Relaxed point defects in CaZr2O5 (Cmcm)

Each is one defect in a periodic cell, named by the atoms that it adds and removes. Nearby atoms may have rearranged, and its site needn't be the most stable one. Unless it was free, the lattice is the bulk crystal's, which may come from another functional.

O in place of one Ca atom (Ca9O51Zr20, charge +2), loosely relaxed in r2SCAN:
80
Lattice="0 -10.7801 0 0 0 11.0036 -9.9562 -5.3901 0" pbc="T T T"
O 0.001 -7.454 0.51
O -3.971 -7.49 0.65
O -5.979 -12.878 0.651
Zr -4.002 -12.225 0.727
O -7.954 -7.508 0.688
Zr -9.953 -7.028 0.726
Zr -5.944 -6.837 0.724
Zr -1.966 -6.827 0.748
O -1.997 -2.117 0.683
Zr -7.984 -12.222 0.757
O -8.041 -10.282 1.142
O -1.891 -4.889 1.14
O -4 -10.296 1.165
O -5.931 -4.907 1.165
O -0.017 -10.209 1.602
O -7.93 -12.865 2.748
O -0.011 -9.483 2.746
Ca -7.897 -8.771 2.75
Ca -2.05 -3.381 2.748
Ca -5.994 -3.343 2.749
O -4 -12.938 2.751
Ca -3.95 -8.735 2.75
O -9.954 -7.585 2.751
O -5.947 -7.55 2.751
O -2.015 -7.479 2.752
O -0.018 -10.203 3.882
O -4.014 -10.299 4.334
O -5.947 -4.906 4.336
O -8.055 -10.282 4.359
O -1.917 -4.895 4.357
Zr -7.982 -12.222 4.744
Zr -1.964 -6.834 4.743
Zr -4.004 -12.23 4.773
O -7.954 -7.508 4.814
O -3.97 -7.489 4.849
Zr -9.954 -7.031 4.774
Zr -5.947 -6.835 4.775
O -1.997 -2.124 4.817
O -5.979 -12.878 4.85
O -9.952 -12.854 4.98
O -9.953 -8.614 6.145
O -7.957 -14.072 6.155
Zr -3.99 -9.355 6.218
Zr -7.939 -9.347 6.244
O -5.974 -8.698 6.16
O -1.997 -8.679 6.153
Zr -5.963 -3.965 6.218
Zr -2.013 -3.954 6.246
O -3.978 -3.308 6.163
Zr 0.001 -9.15 6.265
O -9.955 -5.752 6.367
O -7.896 -11.26 6.67
O -3.934 -11.285 6.659
O -6.002 -5.895 6.66
O -2.035 -5.868 6.67
O -9.955 -13.957 8.25
O -3.996 -8.655 8.249
Ca -9.953 -7.255 8.249
O -1.934 -3.167 8.249
Ca -7.872 -12.792 8.253
Ca -3.982 -12.835 8.252
O -8.018 -8.559 8.25
Ca -5.971 -7.446 8.252
Ca -2.083 -7.403 8.25
O -5.958 -3.261 8.253
O -7.908 -11.256 9.832
O -3.957 -11.285 9.844
O -6.02 -5.893 9.845
O -2.069 -5.87 9.831
O -9.954 -5.75 10.133
Zr 0.001 -9.149 10.238
O -7.957 -14.07 10.349
Zr -3.991 -9.356 10.285
Zr -7.94 -9.343 10.258
O -5.975 -8.696 10.34
O -1.997 -8.682 10.344
Zr -5.965 -3.962 10.285
Zr -2.013 -3.957 10.259
O -3.976 -3.307 10.341
O -9.953 -8.61 10.355

O in place of one Ca atom (Ca9O51Zr20, charge -2), loosely relaxed in r2SCAN:
80
Lattice="0 -10.7801 0 0 0 11.0036 -9.9562 -5.3901 0" pbc="T T T"
O -9.95 -12.754 0.458
O -5.954 -12.911 0.643
O -3.975 -7.543 0.585
Zr -3.979 -12.251 0.718
O -7.939 -7.479 0.658
Zr -5.939 -6.858 0.713
Zr -9.93 -6.779 0.733
Zr -1.947 -6.826 0.711
O -1.974 -2.091 0.652
Zr -7.996 -12.243 0.767
O -1.753 -4.868 1.115
O -9.914 -15.672 1.158
O -8.004 -10.289 1.161
O -4.06 -10.323 1.163
O -5.863 -4.926 1.168
O -7.861 -12.801 2.751
Ca -3.975 -8.764 2.751
Ca -7.969 -8.728 2.751
O -1.817 -7.974 2.751
O -9.94 -7.558 2.752
O -5.957 -7.568 2.75
O -2.694 -6.733 2.751
Ca -1.94 -3.355 2.751
Ca -6.003 -3.347 2.751
O -3.967 -2.205 2.751
O -9.917 -15.671 4.343
O -8.005 -10.289 4.341
O -4.06 -10.323 4.339
O -5.863 -4.925 4.334
O -1.753 -4.867 4.387
Zr -7.996 -12.244 4.735
Zr -3.979 -12.251 4.784
O -7.939 -7.479 4.844
Zr -5.939 -6.857 4.788
Zr -9.93 -6.777 4.77
Zr -1.948 -6.826 4.791
O -5.954 -12.91 4.859
O -3.975 -7.542 4.916
O -1.973 -2.091 4.851
O -9.95 -12.754 5.046
O -7.931 -14.112 6.139
Zr -9.94 -14.74 6.157
Zr -7.947 -9.373 6.223
Zr -3.966 -9.365 6.221
O -9.925 -8.704 6.199
O -5.964 -8.711 6.17
O -1.987 -8.727 6.161
Zr -5.958 -3.966 6.212
Zr -1.954 -3.954 6.221
O -3.954 -3.32 6.155
O -7.849 -11.287 6.672
O -3.925 -11.307 6.669
O -9.945 -5.891 6.681
O -6.003 -5.901 6.668
O -2.129 -5.899 6.661
O -9.933 -14.026 8.252
Ca -7.956 -12.867 8.252
Ca -3.956 -12.869 8.253
O -3.972 -8.657 8.253
O -7.936 -8.636 8.253
Ca -9.92 -7.452 8.254
Ca -5.958 -7.471 8.253
Ca -1.962 -7.487 8.253
O -5.945 -3.263 8.253
O -1.959 -3.243 8.253
O -7.849 -11.287 9.833
O -3.925 -11.307 9.837
O -9.946 -5.89 9.826
O -6.003 -5.901 9.837
O -2.131 -5.899 9.845
Zr -9.94 -14.739 10.349
Zr -7.948 -9.373 10.283
Zr -3.967 -9.365 10.284
O -9.925 -8.705 10.307
O -5.964 -8.711 10.335
O -1.987 -8.727 10.345
Zr -5.958 -3.966 10.294
Zr -1.954 -3.954 10.285
O -7.93 -14.111 10.365
O -3.954 -3.32 10.35

O in place of one Ca atom (Ca9O51Zr20, charge -4), loosely relaxed in r2SCAN:
80
Lattice="0 -10.7801 0 0 0 11.0036 -9.9562 -5.3901 0" pbc="T T T"
O -0.045 -7.435 0.507
O -7.989 -7.516 0.634
O -4.015 -7.546 0.642
O -2.019 -2.124 0.644
O -5.997 -12.91 0.656
Zr -4.047 -12.256 0.704
Zr -6 -6.895 0.703
Zr -0.015 -1.441 0.732
Zr -1.969 -6.886 0.78
O -7.358 -10.227 1.044
Zr -8.142 -12.111 1.111
O -5.874 -4.971 1.147
O -3.989 -10.326 1.156
O -0.032 -10.337 1.163
O -2.021 -4.919 1.159
O -7.768 -13.288 2.746
O -9.062 -11.176 2.748
Ca -8.043 -8.974 2.747
Ca -4.022 -8.761 2.749
O -6.016 -7.576 2.749
O -2.162 -7.452 2.75
Ca -5.861 -3.462 2.749
Ca -1.977 -3.363 2.749
O -3.958 -2.17 2.749
O -0.01 -2.234 2.749
O -3.986 -10.326 4.342
O -0.027 -10.338 4.337
O -2.017 -4.919 4.339
Zr -8.145 -12.107 4.378
O -5.877 -4.971 4.351
O -7.358 -10.224 4.453
Zr -1.967 -6.886 4.719
O -5.998 -12.911 4.84
Zr -4.047 -12.257 4.794
Zr -5.999 -6.896 4.794
Zr -0.015 -1.442 4.766
O -7.988 -7.514 4.865
O -4.014 -7.546 4.856
O -2.019 -2.124 4.853
O -0.043 -7.436 4.992
Zr 0.001 -9.378 6.139
O -2.018 -8.726 6.138
O 0 -3.394 6.14
O -7.989 -14.222 6.193
Zr -7.938 -9.423 6.236
Zr -3.987 -9.36 6.214
O -5.941 -8.668 6.248
Zr -2.01 -3.999 6.209
Zr -6.036 -3.949 6.199
O -3.996 -3.317 6.174
O -8.196 -11.319 6.585
O -4.022 -11.299 6.683
O -6.04 -5.892 6.671
O -2.122 -5.912 6.665
O -0.049 -0.552 6.678
Ca -8.051 -12.847 8.25
O -5.994 -14 8.252
Ca -3.99 -12.888 8.25
O -7.926 -8.659 8.251
O -3.945 -8.651 8.251
O -0.033 -8.687 8.253
Ca -9.939 -7.504 8.251
Ca -5.952 -7.45 8.252
Ca -1.957 -7.486 8.251
O -1.987 -3.26 8.251
O -4.019 -11.299 9.818
O -6.05 -5.891 9.831
O -2.12 -5.912 9.836
O -0.043 -0.55 9.824
O -8.198 -11.32 9.916
O -7.989 -14.211 10.319
Zr -7.939 -9.423 10.267
Zr -3.987 -9.359 10.287
O -5.942 -8.668 10.254
Zr -2.011 -3.999 10.292
Zr -6.036 -3.947 10.303
O -3.996 -3.317 10.326
Zr 0.001 -9.376 10.365
O -2.018 -8.726 10.364
O 0 -3.393 10.362

O in place of one Ca atom (Ca9O51Zr20, charge +1, atomic moments summing to 0.9 μB), loosely relaxed in r2SCAN:
80
Lattice="0 -10.7801 0 0 0 11.0036 -9.9562 -5.3901 0" pbc="T T T"
O -9.954 -12.85 0.522
O -5.975 -12.877 0.635
O -3.978 -7.489 0.636
Zr -4.005 -12.223 0.723
O -7.955 -7.503 0.686
Zr -9.954 -7.031 0.725
Zr -5.945 -6.833 0.723
O -1.999 -2.112 0.684
Zr -7.985 -12.222 0.778
Zr -1.965 -6.833 0.777
O -8.064 -10.273 1.139
O -1.874 -4.884 1.137
O -4.017 -10.293 1.166
O -5.927 -4.903 1.167
O -0.002 -10.245 1.566
O -9.952 -14.916 2.741
O -4.005 -12.938 2.75
O -7.891 -12.819 2.75
Ca -7.895 -8.768 2.75
Ca -3.952 -8.721 2.75
O -9.955 -7.598 2.748
O -2.059 -7.43 2.75
Ca -2.058 -3.38 2.748
Ca -5.999 -3.331 2.75
O -5.947 -7.548 2.75
O -0.002 -10.244 3.907
O -4.022 -10.292 4.334
O -5.933 -4.902 4.334
O -8.072 -10.274 4.36
O -1.886 -4.884 4.36
Zr -7.985 -12.222 4.722
Zr -1.965 -6.833 4.722
Zr -4.005 -12.222 4.777
O -7.954 -7.502 4.814
Zr -9.955 -7.033 4.772
Zr -5.945 -6.832 4.777
O -1.999 -2.112 4.813
O -5.974 -12.876 4.864
O -3.977 -7.487 4.865
O -9.954 -12.852 4.977
O -7.958 -14.078 6.154
Zr -7.942 -9.353 6.243
Zr -3.988 -9.35 6.217
O -5.978 -8.704 6.166
O -1.994 -8.688 6.154
O -9.955 -8.612 6.154
Zr -5.966 -3.958 6.217
Zr -2.013 -3.963 6.243
O -3.975 -3.314 6.167
Zr -9.955 -14.547 6.252
O -9.954 -5.759 6.371
O -7.883 -11.261 6.67
O -3.933 -11.282 6.66
O -6.014 -5.891 6.66
O -2.063 -5.871 6.672
O -8.021 -8.55 8.25
Ca -9.955 -7.265 8.25
O -9.953 -13.976 8.252
Ca -7.877 -12.796 8.252
Ca -3.98 -12.834 8.252
O -3.995 -8.644 8.252
Ca -5.974 -7.444 8.252
Ca -2.075 -7.406 8.252
O -5.958 -3.254 8.252
O -1.933 -3.159 8.251
O -7.89 -11.259 9.832
O -3.941 -11.28 9.844
O -6.021 -5.891 9.844
O -2.077 -5.87 9.832
O -9.954 -5.761 10.124
Zr -9.954 -14.55 10.256
O -7.958 -14.078 10.348
Zr -7.942 -9.351 10.26
Zr -3.988 -9.348 10.286
O -5.978 -8.704 10.336
O -1.993 -8.687 10.348
O -9.954 -8.612 10.346
Zr -5.967 -3.959 10.287
Zr -2.013 -3.961 10.259
O -3.975 -3.313 10.337

O in place of one Ca atom (Ca9O51Zr20, charge -1, atomic moments summing to 0.8 μB), loosely relaxed in r2SCAN:
80
Lattice="0 -10.7801 0 0 0 11.0036 -9.9562 -5.3901 0" pbc="T T T"
O -0.009 -7.358 0.434
Zr -1.956 -6.816 0.511
O -5.969 -12.903 0.654
Zr -3.992 -12.259 0.728
O -7.937 -7.461 0.67
O -3.941 -7.53 0.684
Zr -9.935 -6.779 0.745
Zr -5.948 -6.846 0.72
O -1.984 -2.094 0.651
Zr -7.998 -12.237 0.767
O -1.887 -4.887 1.09
O -9.955 -15.669 1.154
O -8.006 -10.281 1.162
O -4.051 -10.325 1.167
O -5.885 -4.918 1.17
O -7.898 -12.799 2.75
Ca -4.023 -8.798 2.751
Ca -7.972 -8.72 2.751
O -1.625 -8.212 2.754
O -9.954 -7.565 2.752
O -5.949 -7.578 2.751
O -2.157 -6.974 2.752
Ca -1.959 -3.376 2.751
Ca -6.028 -3.347 2.751
O -3.974 -2.208 2.751
O -9.954 -15.667 4.344
O -8.008 -10.281 4.34
O -4.049 -10.325 4.334
O -5.885 -4.918 4.332
O -1.884 -4.888 4.413
Zr -7.998 -12.237 4.734
O -5.968 -12.902 4.848
Zr -3.991 -12.258 4.774
O -7.939 -7.461 4.832
O -3.942 -7.53 4.819
Zr -9.935 -6.773 4.76
Zr -5.949 -6.847 4.782
O -1.982 -2.093 4.852
Zr -1.956 -6.816 4.99
O -0.008 -7.358 5.07
O -7.941 -14.106 6.132
O -5.954 -8.691 6.147
Zr -9.93 -14.752 6.165
Zr -7.948 -9.361 6.221
Zr -3.983 -9.373 6.218
O -9.932 -8.705 6.185
O -1.999 -8.715 6.198
Zr -5.967 -3.959 6.212
Zr -1.967 -3.891 6.225
O -3.972 -3.292 6.161
O -7.856 -11.274 6.668
O -3.949 -11.297 6.661
O -9.923 -5.898 6.674
O -5.965 -5.898 6.661
O -2.108 -5.859 6.749
O -9.932 -14.03 8.253
Ca -7.964 -12.852 8.252
Ca -3.991 -12.847 8.252
O -3.993 -8.667 8.253
O -7.932 -8.636 8.253
Ca -5.961 -7.46 8.253
Ca -1.969 -7.533 8.253
Ca -9.908 -7.446 8.255
O -5.965 -3.264 8.252
O -1.974 -3.193 8.253
O -7.858 -11.274 9.835
O -3.95 -11.297 9.844
O -9.922 -5.896 9.835
O -5.965 -5.898 9.845
O -2.108 -5.859 9.756
Zr -9.93 -14.747 10.339
Zr -7.948 -9.361 10.285
Zr -3.984 -9.373 10.287
O -9.933 -8.705 10.321
O -2 -8.714 10.309
Zr -5.967 -3.958 10.292
Zr -1.967 -3.892 10.281
O -3.971 -3.292 10.343
O -7.939 -14.105 10.373
O -5.954 -8.69 10.358

O in place of one Ca atom (Ca9O51Zr20, charge -3, atomic moments summing to 0.8 μB), loosely relaxed in r2SCAN:
80
Lattice="0 -10.7801 0 0 0 11.0036 -9.9562 -5.3901 0" pbc="T T T"
O -0.042 -7.42 0.513
O -4.012 -7.543 0.627
O -2.008 -2.118 0.635
O -5.979 -12.905 0.661
Zr -4.021 -12.25 0.707
O -7.98 -7.512 0.655
Zr -5.985 -6.882 0.691
Zr -0.016 -1.427 0.725
Zr -1.978 -6.873 0.771
Zr -8.08 -12.228 1.003
O -7.579 -10.277 1.15
O -5.848 -4.962 1.14
O -4.012 -10.319 1.156
O -0.058 -10.324 1.159
O -2.023 -4.912 1.153
O -7.776 -13.287 2.749
Ca -7.984 -8.774 2.748
Ca -3.998 -8.756 2.749
O -5.99 -7.559 2.748
O -2.154 -7.428 2.749
Ca -5.845 -3.457 2.749
Ca -1.967 -3.364 2.749
O -3.941 -2.164 2.749
O -0.009 -2.21 2.749
O -9.203 -11.308 2.757
O -7.584 -10.28 4.344
O -4.012 -10.32 4.341
O -0.057 -10.325 4.34
O -2.024 -4.912 4.345
O -5.848 -4.962 4.357
Zr -8.083 -12.232 4.499
Zr -1.979 -6.874 4.727
O -5.979 -12.906 4.838
Zr -4.022 -12.25 4.79
O -7.98 -7.513 4.842
Zr -5.985 -6.882 4.806
Zr -0.016 -1.427 4.772
O -4.012 -7.542 4.872
O -2.008 -2.118 4.863
O -0.045 -7.424 4.991
O -7.98 -14.146 6.102
Zr -0.002 -9.373 6.14
O -9.955 -8.783 6.147
O -2.014 -8.735 6.148
Zr -7.956 -9.43 6.214
Zr -3.987 -9.363 6.22
O -5.968 -8.701 6.208
Zr -6.023 -3.955 6.2
Zr -2.012 -3.995 6.219
O -4.001 -3.32 6.178
O -8.096 -11.333 6.595
O -3.994 -11.3 6.68
O -9.947 -5.931 6.68
O -6.08 -5.898 6.676
O -2.104 -5.91 6.671
O -7.946 -8.699 8.249
O -6.011 -14.021 8.251
Ca -3.997 -12.885 8.25
Ca -8.031 -12.846 8.251
O -0.005 -8.681 8.251
O -3.972 -8.643 8.251
Ca -9.934 -7.501 8.251
Ca -5.987 -7.474 8.25
Ca -1.96 -7.491 8.251
O -1.991 -3.248 8.251
O -3.993 -11.3 9.82
O -9.947 -5.929 9.822
O -6.078 -5.898 9.825
O -2.105 -5.909 9.831
O -8.098 -11.333 9.906
Zr -7.955 -9.43 10.286
Zr -3.986 -9.362 10.281
O -5.967 -8.7 10.291
Zr -6.024 -3.955 10.302
Zr -2.012 -3.994 10.283
O -4.001 -3.319 10.323
O -7.979 -14.145 10.401
Zr -0.001 -9.371 10.364
O -9.954 -8.782 10.354
O -2.013 -8.732 10.354

O in place of one Zr atom (Ca10O51Zr19, charge -2), loosely relaxed in r2SCAN:
80
Lattice="0 -10.7801 0 0 0 11.0036 -9.9562 -5.3901 0" pbc="T T T"
O -5.936 -12.847 0.642
O -4.021 -7.458 0.645
Zr -7.947 -12.25 0.734
Zr -3.961 -12.203 0.713
O -7.982 -7.499 0.653
O 0.001 -7.489 0.725
Zr -2.007 -6.864 0.733
Zr -5.995 -6.813 0.714
O -1.977 -2.11 0.651
Zr -0.002 -1.451 0.725
O -7.996 -10.306 1.148
O -1.961 -4.921 1.145
O -4.076 -10.283 1.171
O -5.88 -4.893 1.171
O -0.003 -10.368 1.343
O -7.92 -12.965 2.727
O -3.943 -12.909 2.712
Ca -7.911 -8.779 2.731
Ca -4.029 -8.686 2.74
O -2.035 -7.582 2.729
O -6.017 -7.516 2.717
Ca -2.051 -3.395 2.728
Ca -5.93 -3.297 2.74
Ca -9.953 -14.066 2.849
O -0.004 -2.285 2.752
O -3.98 -10.252 4.31
O -5.962 -4.861 4.314
O -7.778 -10.266 4.367
O -2.171 -4.885 4.365
O -9.885 -15.757 4.475
O -9.954 -12.557 4.602
O -5.885 -12.817 4.748
Zr -0.006 -1.645 4.709
Zr -7.975 -12.237 4.828
Zr -3.967 -12.171 4.78
O -7.961 -7.524 4.795
O -4.071 -7.429 4.756
Zr -1.977 -6.858 4.83
Zr -5.991 -6.781 4.782
O -2.004 -2.14 4.783
O -9.856 -15.444 5.931
O -7.774 -13.854 6.124
O -2.169 -8.491 6.118
O -0.006 -3.263 6.12
Zr -7.926 -9.332 6.214
Zr -3.96 -9.285 6.192
O -5.975 -8.637 6.197
Zr -2.034 -3.953 6.21
Zr -5.995 -3.891 6.193
O -3.981 -3.249 6.195
O -0.059 -0.573 6.544
O -8.048 -11.218 6.704
O -3.927 -11.247 6.654
O -6.05 -5.853 6.656
O -1.922 -5.839 6.705
Ca -8.042 -12.907 8.197
Ca -3.982 -12.815 8.248
Ca -1.91 -7.528 8.195
Ca -5.973 -7.424 8.248
O -7.981 -8.583 8.254
O -3.995 -8.624 8.288
O -5.959 -3.234 8.291
O -1.979 -3.202 8.253
Ca -0.005 -2.014 8.276
O -9.952 -13.861 8.632
O -7.913 -11.303 9.823
O -3.912 -11.259 9.832
O -6.045 -5.869 9.834
O -2.043 -5.919 9.821
O -9.955 -5.884 9.899
Zr -7.968 -9.379 10.258
Zr -3.997 -9.328 10.278
O -6 -8.689 10.343
Zr -1.99 -3.994 10.254
Zr -5.962 -3.936 10.278
O -3.957 -3.301 10.345
O -0.001 -3.334 10.306
Zr 0 -9.304 10.366
O -7.925 -14.115 10.484
O -2.032 -8.727 10.481

O in place of one Zr atom (Ca10O51Zr19, charge -1, atomic moments summing to 0.9 μB), loosely relaxed in r2SCAN:
80
Lattice="0 -10.7801 0 0 0 11.0036 -9.9562 -5.3901 0" pbc="T T T"
O -5.933 -12.851 0.643
O -4.023 -7.46 0.644
O -9.955 -12.882 0.708
Zr -7.941 -12.252 0.719
Zr -3.957 -12.206 0.712
O -7.984 -7.509 0.669
Zr -2.011 -6.863 0.72
Zr -9.955 -6.849 0.713
Zr -5.997 -6.814 0.713
O -1.972 -2.119 0.668
O -7.989 -10.307 1.131
O -1.961 -4.919 1.131
O -4.07 -10.284 1.169
O -5.883 -4.892 1.17
O -9.955 -15.775 1.367
O -7.922 -12.95 2.733
O -3.949 -12.909 2.73
Ca -7.894 -8.793 2.724
Ca -4.021 -8.689 2.739
O -2.03 -7.566 2.732
O -6.008 -7.518 2.732
Ca -2.064 -3.405 2.724
Ca -5.935 -3.3 2.741
Ca -9.953 -14.033 2.804
O 0 -2.303 2.783
O -4.026 -10.258 4.316
O -5.924 -4.866 4.318
O -7.873 -10.26 4.373
O -2.089 -4.872 4.374
O -9.916 -15.679 4.529
O -9.955 -12.617 4.64
Zr 0 -1.693 4.681
O -5.912 -12.819 4.789
Zr -7.987 -12.242 4.821
Zr -3.989 -12.178 4.777
O -7.972 -7.485 4.813
O -4.045 -7.428 4.784
Zr -1.968 -6.856 4.823
Zr -5.965 -6.786 4.777
O -1.985 -2.094 4.808
O -9.934 -15.357 5.903
O -7.839 -13.939 6.097
O -2.118 -8.55 6.097
O -0.001 -3.202 6.137
Zr -7.909 -9.341 6.224
Zr -3.947 -9.296 6.201
O -5.973 -8.65 6.181
Zr -2.046 -3.955 6.223
Zr -6.007 -3.906 6.202
O -3.982 -3.261 6.182
O -0.037 -0.366 6.566
O -3.866 -11.253 6.651
O -7.981 -11.237 6.709
O -6.091 -5.861 6.653
O -1.969 -5.849 6.711
Ca -8.05 -12.926 8.2
Ca -3.992 -12.815 8.248
O -7.983 -8.573 8.243
Ca -1.905 -7.539 8.201
Ca -5.962 -7.424 8.248
O -1.972 -3.186 8.243
O -5.973 -14.012 8.276
O -3.982 -8.623 8.276
Ca 0 -2.023 8.29
O -9.954 -13.953 8.589
O -7.922 -11.307 9.811
O -3.912 -11.262 9.838
O -6.049 -5.872 9.838
O -2.036 -5.919 9.811
O 0.001 -0.506 9.907
Zr -7.965 -9.378 10.252
Zr -3.996 -9.327 10.28
O -5.999 -8.688 10.333
Zr -1.992 -3.99 10.252
Zr -5.961 -3.938 10.281
O -3.956 -3.3 10.332
O 0.001 -3.329 10.292
Zr -9.955 -14.698 10.366
O -7.926 -14.109 10.47
O -2.028 -8.722 10.469

O in place of one Zr atom (Ca10O51Zr19, charge -3, atomic moments summing to 0.8 μB), loosely relaxed in r2SCAN:
80
Lattice="0 -10.7801 0 0 0 11.0036 -9.9562 -5.3901 0" pbc="T T T"
O -5.944 -12.862 0.635
O -7.984 -7.488 0.623
O -4.028 -7.467 0.643
O -1.992 -2.107 0.629
Zr -7.959 -12.258 0.723
Zr -3.972 -12.209 0.709
O -0.006 -7.47 0.692
Zr -2.008 -6.868 0.73
Zr -6 -6.818 0.71
Zr -0.011 -1.435 0.716
O -7.995 -10.316 1.155
O -4.087 -10.288 1.166
O -0.014 -10.331 1.227
O -5.89 -4.896 1.161
O -1.962 -4.925 1.158
O -7.912 -12.959 2.71
O -3.941 -12.912 2.704
Ca -7.95 -8.759 2.732
Ca -4.038 -8.688 2.735
O -2.053 -7.575 2.716
O -6.027 -7.52 2.707
Ca -2.017 -3.37 2.736
Ca -5.932 -3.3 2.734
O -0.008 -2.298 2.687
Ca -0.001 -8.698 2.825
O -9.832 -15.829 4.081
O -7.776 -10.266 4.345
O -4.004 -10.25 4.306
O -5.927 -4.862 4.307
O -2.177 -4.879 4.349
O -0.001 -7.125 4.574
Zr -9.946 -6.788 4.627
O -5.88 -12.819 4.737
O -4.076 -7.433 4.745
Zr -7.978 -12.241 4.811
Zr -3.951 -12.173 4.778
O -7.972 -7.495 4.796
Zr -1.977 -6.857 4.819
Zr -6.005 -6.784 4.779
O -1.985 -2.09 4.788
O -7.775 -13.871 6.101
O -2.163 -8.503 6.109
Zr -7.965 -9.325 6.18
Zr -3.968 -9.278 6.177
O -5.984 -8.624 6.181
Zr -5.983 -3.886 6.175
Zr -1.992 -3.931 6.179
O -0.002 -3.33 6.172
O -3.97 -3.227 6.179
O -8.028 -11.223 6.677
O -3.933 -11.238 6.651
O -6.035 -5.847 6.651
O -1.941 -5.831 6.678
O -0.071 -0.657 6.657
O -9.571 -15.594 7.052
Ca -8.024 -12.894 8.175
Ca -3.972 -12.819 8.236
Ca -1.965 -7.486 8.182
Ca -5.99 -7.43 8.236
O -7.954 -8.628 8.267
O -4.019 -8.629 8.28
Ca -9.951 -7.53 8.31
O -5.945 -3.235 8.278
O -2.003 -3.234 8.268
O -0.026 -8.255 8.691
O -7.86 -11.309 9.82
O -3.932 -11.265 9.824
O -6.034 -5.875 9.823
O -2.12 -5.915 9.828
O -0.049 -0.51 9.846
Zr -7.956 -9.391 10.268
Zr -4.001 -9.334 10.272
Zr -0.013 -9.317 10.31
Zr -2.011 -3.997 10.269
Zr -5.971 -3.941 10.264
O -0.004 -3.382 10.331
O -3.973 -3.299 10.349
O -5.997 -8.687 10.35
O -7.931 -14.131 10.453
O -2.048 -8.738 10.467

O in place of one Zr atom (Ca10O51Zr19, charge +1, atomic moments summing to 0.9 μB), loosely relaxed in r2SCAN:
80
Lattice="0 -10.7801 0 0 0 11.0036 -9.9562 -5.3901 0" pbc="T T T"
O -5.954 -12.88 0.659
Zr -7.948 -12.241 0.68
Zr -3.986 -12.22 0.719
O -7.974 -7.481 0.684
O -4.01 -7.489 0.664
O -0.004 -7.475 0.681
Zr -5.977 -6.826 0.718
Zr -2.016 -6.847 0.682
O -1.989 -2.093 0.685
Zr -0.002 -1.42 0.699
O -7.979 -10.301 1.133
O -1.988 -4.907 1.138
O -4.025 -10.298 1.184
O -5.954 -4.905 1.182
O -0.009 -10.343 1.326
O -7.932 -12.915 2.725
Ca -7.889 -8.748 2.698
O -2.023 -7.52 2.726
Ca -2.067 -3.354 2.699
O -4.014 -12.936 2.786
Ca -3.963 -8.747 2.771
Ca -0.001 -8.626 2.766
O -5.939 -7.548 2.782
Ca -5.99 -3.358 2.769
O 0 -2.261 2.787
O -7.977 -10.19 4.346
O -1.989 -4.793 4.348
O -4.168 -10.321 4.357
O -5.789 -4.933 4.352
O -9.951 -15.658 4.547
O -9.955 -12.624 4.657
Zr -8.024 -12.132 4.709
Zr -9.951 -7.075 4.67
Zr -1.926 -6.736 4.713
Zr -4.019 -12.233 4.781
O -7.951 -7.44 4.836
Zr -5.934 -6.846 4.779
O -6.01 -12.894 4.907
O -3.94 -7.505 4.904
O -1.996 -2.028 4.852
O -9.847 -15.329 5.894
O -7.788 -13.97 5.942
O -2.185 -8.559 5.96
O -5.995 -8.699 6.18
O -3.964 -3.306 6.179
O -0.001 -3.172 6.151
Zr -4.071 -9.406 6.268
Zr -7.954 -9.33 6.263
Zr -5.888 -4.016 6.262
Zr -2.004 -3.936 6.266
O -9.779 -5.683 6.573
O -3.901 -11.317 6.69
O -7.986 -11.242 6.657
O -6.051 -5.928 6.686
O -1.945 -5.844 6.659
Ca -8.034 -12.893 8.188
O -7.996 -8.581 8.247
Ca -1.945 -7.496 8.19
O -5.984 -3.284 8.249
O -1.97 -3.184 8.249
Ca -4.003 -12.848 8.293
O -3.988 -8.676 8.256
Ca -5.967 -7.46 8.291
Ca -0.002 -2.018 8.313
O -0.013 -8.532 8.513
O -7.939 -11.287 9.8
O -2.031 -5.894 9.802
O -3.963 -11.28 9.86
O -5.995 -5.891 9.855
O -0.013 -0.479 9.886
Zr -7.975 -9.364 10.277
Zr -3.994 -9.343 10.308
Zr -0.009 -9.28 10.314
O -5.993 -8.697 10.347
Zr -5.976 -3.956 10.306
Zr -1.994 -3.972 10.28
O -3.974 -3.308 10.344
O -0.005 -3.299 10.313
O -7.938 -14.088 10.403
O -2.031 -8.694 10.409
